Relaxed structures: Pnnm FeSe2(010) on R-3 CaPtF6(11-20)

5 cells of FeSe2(010) on 2 of CaPtF6(11-20), with [102] along [1-100]; the film is strained by +4.2% and −1.5% in the plane and −0.4% along its normal. The learned potential PET-MAD placed the film on the substrate, for up to three pairs of terminations. DFT then relaxed up to 6 Å on each side of the interface, with the rest of the substrate held and the rest of the film rigid, and the same atoms of each slab alone.

The interface (16 Ca, 96 F, 40 Fe, 16 Pt and 80 Se atoms), relaxed in r2SCAN+rVV10:
248
Lattice="-4.4448 7.5686 0 -7.1101 -7.5686 0 0 0 57.6" pbc="T T F"
F -9.483 -0.838 7.091
F -3.705 -0.838 7.091
F -8.39 1.841 7.699
F -2.613 1.841 7.699
F -6.891 -0.523 7.856
F -1.114 -0.523 7.856
Pt -8.576 0.059 8.519
Pt -2.799 0.059 8.519
Ca -9.315 -3.736 8.725
Ca -3.537 -3.736 8.725
F -7.282 -4.318 9.348
F -10.292 0.657 9.281
F -4.515 0.657 9.281
F -5.95 3.251 9.348
F -8.767 -1.667 9.392
F -2.989 -1.667 9.392
F -7.624 0.885 10.033
F -1.847 0.885 10.033
F -5.91 -2.122 10.171
F -4.577 5.446 10.171
F -4.709 -4.428 10.426
F -3.377 3.14 10.426
Pt -6.437 -3.786 11.034
Ca -5.786 0.011 10.976
Ca -0.008 0.01 10.976
Pt -5.104 3.782 11.034
F -8.171 -3.166 11.647
F -6.839 4.403 11.647
F -6.903 -5.473 11.858
F -5.57 2.096 11.858
F -9.637 -0.653 11.995
F -3.86 -0.653 11.995
F -5.566 -3.21 12.655
F -8.359 1.724 12.712
F -2.582 1.724 12.712
F -4.234 4.359 12.655
F -6.961 -0.619 12.839
F -1.184 -0.619 12.839
Ca -3.555 -3.784 13.548
Pt -8.666 0 13.548
Pt -2.889 0 13.548
Ca -2.222 3.784 13.548
F -10.371 0.619 14.256
F -4.594 0.619 14.256
F -9 -1.717 14.403
F -3.222 -1.717 14.403
F -7.398 -4.444 14.518
F -6.066 3.125 14.518
F -7.712 0.659 15.112
F -1.934 0.659 15.112
F -6.11 -2.067 15.226
F -4.778 5.501 15.226
F -4.739 -4.403 15.373
F -3.406 3.166 15.373
Pt -6.444 -3.784 16.081
Ca -5.777 0 16.081
Ca 0 0 16.081
Pt -5.111 3.784 16.081
F -8.149 -3.166 16.79
F -6.816 4.403 16.79
F -6.777 -5.501 16.937
F -5.445 2.067 16.937
F -9.621 -0.659 17.051
F -3.843 -0.659 17.051
F -5.489 -3.125 17.645
F -4.157 4.444 17.645
F -8.333 1.717 17.76
F -2.555 1.717 17.76
F -6.961 -0.619 17.907
F -1.184 -0.619 17.907
Ca -3.555 -3.784 18.615
Pt -8.666 0 18.615
Pt -2.889 0 18.615
Ca -2.222 3.784 18.615
F -10.371 0.619 19.324
F -4.594 0.619 19.324
F -9 -1.717 19.471
F -3.222 -1.717 19.471
F -7.398 -4.444 19.585
F -6.066 3.125 19.585
F -7.712 0.659 20.179
F -1.934 0.659 20.179
F -6.11 -2.067 20.293
F -4.778 5.501 20.293
F -4.739 -4.403 20.441
F -3.406 3.166 20.441
Pt -6.444 -3.784 21.149
Ca -5.777 0 21.149
Ca 0 0 21.149
Pt -5.111 3.784 21.149
F -9.451 -0.736 21.76
F -6.831 4.305 21.869
F -6.794 -5.491 21.972
F -8.135 -3.23 21.955
F -5.379 2.054 21.97
F -3.943 -0.56 22.258
F -5.411 -3.161 22.665
F -8.515 1.521 22.651
F -4.136 4.386 22.708
F -1.32 -0.976 22.757
F -2.261 1.466 23.056
F -7.044 -0.661 23.285
Pt -8.928 -0.147 23.507
F -10.79 0.32 23.725
Ca -2.332 3.563 23.743
Pt -2.792 -0.259 23.782
Ca -7.787 3.464 23.754
F -6.522 1.778 24.321
F -9.503 -1.801 24.405
F -3.342 -1.958 24.485
F -4.23 0.49 24.834
F -5.161 -4.687 24.864
F -7.604 -3.675 24.919
F -5.075 5.028 25.161
F -1.678 0.058 25.34
F -8.568 0.305 25.394
Ca -6.263 0.123 25.606
Ca -11.156 -0.642 25.777
F -3.313 3.185 25.773
F -5.816 -2.132 26.012
F -7.226 3.541 26.105
Pt -5.266 3.369 26.165
F -6.807 -5.881 26.254
Pt -6.279 -4.017 26.26
F -5.558 1.651 27.319
F -4.886 -4.443 27.622
F -7.493 -3.33 27.685
F -3.72 6.012 27.722
Se -6.407 4.23 28.644
Se -5.04 -1.64 28.658
Se -8.286 -0.397 28.664
Se -3.126 2.643 28.733
Se -7.156 -6.51 28.855
Fe -4.32 -3.704 29.426
Fe -5.378 2.266 29.432
Fe -7.11 -2.443 29.48
Fe -10.457 -0.88 29.509
Fe -2.141 0.729 29.613
Se -9.441 -2.989 30.124
Se -7.579 1.569 30.051
Se -6.321 -4.527 30.24
Se -4.358 0.132 30.175
Se -5.608 6.107 30.15
Se -3.73 -2.919 31.54
Se -4.967 3.127 31.533
Se -6.887 -1.438 31.56
Se -10.098 0.043 31.574
Se -1.763 1.6 31.622
Fe -6.676 -5.435 32.322
Fe -4.741 -0.884 32.319
Fe -7.936 0.624 32.278
Fe -2.77 3.651 32.303
Fe -5.989 5.154 32.305
Se -5.764 1.18 33.031
Se -8.945 2.679 33.038
Se -3.804 5.7 33.046
Se -7.711 -3.368 33.054
Se -2.563 -0.361 33.067
Se -7.09 -6.398 34.424
Se -5.135 -1.857 34.424
Se -8.335 -0.343 34.424
Se -3.18 2.684 34.424
Se -6.379 4.198 34.424
Fe -4.111 -3.916 35.166
Fe -7.311 -2.403 35.166
Fe -10.511 -0.889 35.166
Fe -2.156 0.625 35.166
Fe -5.356 2.139 35.166
Se -6.287 -4.464 35.908
Se -9.487 -2.95 35.908
Se -4.332 0.078 35.908
Se -7.532 1.591 35.908
Se -5.577 6.132 35.908
Se -3.709 -2.949 37.283
Se -6.909 -1.435 37.283
Se -10.109 0.079 37.283
Se -1.754 1.592 37.283
Se -4.954 3.106 37.283
Fe -6.689 -5.431 38.028
Fe -4.734 -0.889 38.028
Fe -7.934 0.624 38.028
Fe -2.779 3.652 38.028
Fe -5.979 5.166 38.028
Se -7.711 -3.369 38.769
Se -2.556 -0.341 38.769
Se -5.756 1.172 38.769
Se -8.956 2.686 38.769
Se -3.801 5.714 38.769
Se -7.09 -6.398 40.147
Se -5.135 -1.857 40.147
Se -8.335 -0.343 40.147
Se -3.18 2.684 40.147
Se -6.379 4.198 40.147
Fe -4.111 -3.916 40.888
Fe -7.311 -2.403 40.888
Fe -10.511 -0.889 40.888
Fe -2.156 0.625 40.888
Fe -5.356 2.139 40.888
Se -6.287 -4.464 41.631
Se -9.487 -2.95 41.631
Se -4.332 0.078 41.631
Se -7.532 1.591 41.631
Se -5.577 6.132 41.631
Se -3.709 -2.949 43.005
Se -6.909 -1.435 43.005
Se -10.109 0.079 43.005
Se -1.754 1.592 43.005
Se -4.954 3.106 43.005
Fe -6.689 -5.431 43.75
Fe -4.734 -0.889 43.75
Fe -7.934 0.624 43.75
Fe -2.779 3.652 43.75
Fe -5.979 5.166 43.75
Se -7.711 -3.369 44.492
Se -2.556 -0.341 44.492
Se -5.756 1.172 44.492
Se -8.956 2.686 44.492
Se -3.801 5.714 44.492
Se -7.085 -6.402 45.863
Se -5.13 -1.861 45.863
Se -8.33 -0.348 45.863
Se -3.175 2.68 45.863
Se -6.375 4.194 45.863
Fe -4.11 -3.919 46.604
Fe -7.31 -2.406 46.604
Fe -10.51 -0.892 46.604
Fe -2.155 0.622 46.604
Fe -5.355 2.135 46.604
Se -6.282 -4.44 47.34
Se -9.482 -2.926 47.34
Se -4.326 0.101 47.34
Se -7.526 1.615 47.34
Se -5.571 6.156 47.34
Se -3.715 -2.947 48.784
Se -6.915 -1.434 48.784
Se -10.115 0.08 48.784
Se -1.76 1.594 48.784
Se -4.96 3.107 48.784
Fe -6.659 -5.329 49.34
Fe -4.704 -0.788 49.34
Fe -7.904 0.726 49.34
Fe -2.749 3.753 49.34
Fe -5.949 5.267 49.34
Se -7.728 -3.427 50.226
Se -2.573 -0.399 50.226
Se -5.773 1.114 50.226
Se -8.973 2.628 50.226
Se -3.818 5.655 50.226

The strained slab of Pnnm FeSe2(010) alone (40 Fe and 80 Se atoms), relaxed in r2SCAN+rVV10:
120
Lattice="-4.4448 7.5686 0 -7.1101 -7.5686 0 0 0 34.56" pbc="T T F"
Se -5.579 -2.333 6.507
Se -8.779 -0.819 6.507
Se -0.423 0.694 6.507
Se -3.623 2.208 6.507
Se -6.823 3.722 6.507
Fe -4.507 -4.224 7.375
Fe -7.707 -2.71 7.375
Fe -2.552 0.317 7.375
Fe -5.752 1.831 7.375
Fe -3.797 6.372 7.375
Se -6.718 -4.843 7.957
Se -4.763 -0.302 7.957
Se -7.963 1.212 7.957
Se -2.808 4.24 7.957
Se -6.008 5.753 7.957
Se -4.134 -3.319 9.393
Se -7.334 -1.805 9.393
Se -10.534 -0.291 9.393
Se -2.179 1.222 9.393
Se -5.379 2.736 9.393
Fe -7.118 -5.823 10.121
Fe -5.163 -1.282 10.121
Fe -8.363 0.231 10.121
Fe -3.208 3.259 10.121
Fe -6.408 4.773 10.121
Se -8.142 -3.767 10.87
Se -2.987 -0.739 10.87
Se -6.187 0.774 10.87
Se -9.386 2.288 10.87
Se -4.231 5.315 10.87
Se -7.516 -6.788 12.246
Se -5.561 -2.247 12.246
Se -8.76 -0.733 12.246
Se -3.605 2.294 12.246
Se -6.805 3.808 12.246
Fe -4.537 -4.306 12.987
Fe -7.737 -2.793 12.987
Fe -2.582 0.235 12.987
Fe -5.782 1.748 12.987
Fe -3.827 6.29 12.987
Se -6.713 -4.854 13.73
Se -4.758 -0.312 13.73
Se -7.958 1.201 13.73
Se -2.803 4.229 13.73
Se -6.003 5.742 13.73
Se -4.135 -3.339 15.104
Se -7.335 -1.825 15.104
Se -10.535 -0.311 15.104
Se -2.18 1.202 15.104
Se -5.38 2.716 15.104
Fe -7.115 -5.821 15.849
Fe -5.16 -1.279 15.849
Fe -8.36 0.234 15.849
Fe -3.205 3.262 15.849
Fe -6.405 4.776 15.849
Se -8.137 -3.759 16.591
Se -2.982 -0.731 16.591
Se -6.182 0.782 16.591
Se -9.382 2.296 16.591
Se -4.227 5.324 16.591
Se -7.516 -6.788 17.968
Se -5.561 -2.247 17.968
Se -8.76 -0.733 17.968
Se -3.605 2.294 17.968
Se -6.805 3.808 17.968
Fe -4.537 -4.306 18.71
Fe -7.737 -2.793 18.71
Fe -2.582 0.235 18.71
Fe -5.782 1.748 18.71
Fe -3.827 6.29 18.71
Se -6.713 -4.854 19.452
Se -4.758 -0.312 19.452
Se -7.958 1.201 19.452
Se -2.803 4.229 19.452
Se -6.003 5.742 19.452
Se -4.135 -3.339 20.827
Se -7.335 -1.825 20.827
Se -10.535 -0.311 20.827
Se -2.18 1.202 20.827
Se -5.38 2.716 20.827
Fe -7.115 -5.821 21.572
Fe -5.16 -1.279 21.572
Fe -8.36 0.234 21.572
Fe -3.205 3.262 21.572
Fe -6.405 4.776 21.572
Se -8.137 -3.759 22.313
Se -2.982 -0.731 22.313
Se -6.182 0.782 22.313
Se -9.382 2.296 22.313
Se -4.227 5.324 22.313
Se -7.511 -6.792 23.684
Se -5.556 -2.251 23.684
Se -8.756 -0.738 23.684
Se -3.601 2.29 23.684
Se -6.801 3.804 23.684
Fe -4.536 -4.309 24.425
Fe -7.736 -2.796 24.425
Fe -2.581 0.232 24.425
Fe -5.781 1.745 24.425
Fe -3.826 6.286 24.425
Se -6.707 -4.83 25.161
Se -4.752 -0.289 25.161
Se -7.952 1.225 25.161
Se -2.797 4.252 25.161
Se -5.997 5.766 25.161
Se -4.141 -3.337 26.605
Se -7.341 -1.824 26.605
Se -10.541 -0.31 26.605
Se -2.186 1.204 26.605
Se -5.386 2.717 26.605
Fe -7.085 -5.719 27.162
Fe -5.13 -1.178 27.162
Fe -8.33 0.336 27.162
Fe -3.175 3.363 27.162
Fe -6.375 4.877 27.162
Se -8.154 -3.817 28.047
Se -2.999 -0.789 28.047
Se -6.199 0.724 28.047
Se -9.399 2.238 28.047
Se -4.244 5.265 28.047
